Cs2Rb2OI2 (I4/mmm)

Cs2Rb2OI2 was modelled from Cs2Rb2OBr2 (I4/mmm; itself a constructed crystal) by replacing Br by I.

r2SCAN: meta-GGA DFT (our DFT code), gave the structure
HSE06: hybrid DFT (our DFT code), at the r2SCAN geometry
PBEsol: plane-wave DFT (our DFT code), relaxed for itself

Computing times, on virtual CPUs of a shared Intel Xeon server
Method | k-points | One run
r2SCAN (our DFT code) | 5×5×5 | 1.8 min on 1 CPU
PBEsol (our DFT code) | 5×5×5 | 62 s on 1 CPU
r2SCAN+D3(BJ)-ATM (our DFT code) | 5×5×5 | 49 s on 1 CPU
DD-RSH-CAM (VASP) | 3×3×3 | not given
HSE06 (our DFT code) | 3×3×3 | 69 s on 1 CPU
One run is the wall time to compute the 7-atom cell from scratch, at fixed geometry with those k-points, plus any analysis of its bands, orbitals and charges, which differs between methods. One run of DD-RSH-CAM (VASP) leaves out the run for its permittivity.

Spin-orbit coupling is left out of the properties listed below, though the crystal holds I. The formation energy's elemental references include the I2 molecule.

data_Cs2Rb2OI2
_symmetry_space_group_name_H-M 'I4/mmm'
_symmetry_Int_Tables_number 139
_cell_length_a 5.679
_cell_length_b 5.679
_cell_length_c 18.891
_cell_angle_alpha 90
_cell_angle_beta 90
_cell_angle_gamma 90
loop_
_atom_site_label
_atom_site_fract_x
_atom_site_fract_y
_atom_site_fract_z
O1 0 0 0
I1 0 0 0.364
Rb1 0 0.5 0
Cs1 0 0 0.1465

At 0 K, r2SCAN finds no imaginary vibration at the zone centre, though the machine-learned potential SevenNet-0 finds almost no stiffness against one strain.

Property | Method and value
Band gap (eV) | r2SCAN gives 1.64, HSE06 gives 2.32, PBEsol gives 1.28
Formation energy (eV/atom) | r2SCAN gives −1.594, PBEsol gives −1.447
Volume per atom (Å³) | r2SCAN gives 43.51, PBEsol gives 41.74
Mean static permittivity | r2SCAN gives 6.7
Bulk modulus (GPa) | PBEsol gives 12
Harmonic-mean electron mass (m_e) | r2SCAN gives 0.359, PBEsol gives 0.329

In r2SCAN the gap is direct; the valence edge is mainly O p. The hybrid DD-RSH-CAM in the program VASP disagrees on the band gap, giving 4.14 eV.